Relaxed surfaces of WCu2Te4 (I-42m)

Miller indices refer to the conventional cell with roughly a = 5.8 Å, c = 11.8 Å. A slab's termination, or an adsorbate's site, needn't be the most stable one. Unless it was free, the lattice is the bulk crystal's, which may come from another functional.

A (001) slab (6 Cu, 12 Te and 3 W atoms), relaxed in r2SCAN+rVV10:
21
Lattice="5.7285 0 0 0 5.7285 0 0 0 29.7524" pbc="T T F"
Te 4.285 1.443 7.376
Te 1.443 4.285 7.376
W 0 0 8.93
Cu 2.864 0 8.944
Cu 0 2.864 8.944
Te 1.432 1.432 10.517
Te 4.296 4.296 10.517
Te 4.302 1.426 13.303
Te 1.426 4.302 13.303
Cu 2.864 0 14.876
Cu 0 2.864 14.876
W 2.864 2.864 14.876
Te 1.426 1.426 16.449
Te 4.302 4.302 16.449
Te 4.296 1.432 19.236
Te 1.432 4.296 19.236
W 0 0 20.823
Cu 2.864 0 20.808
Cu 0 2.864 20.808
Te 1.443 1.443 22.377
Te 4.285 4.285 22.377
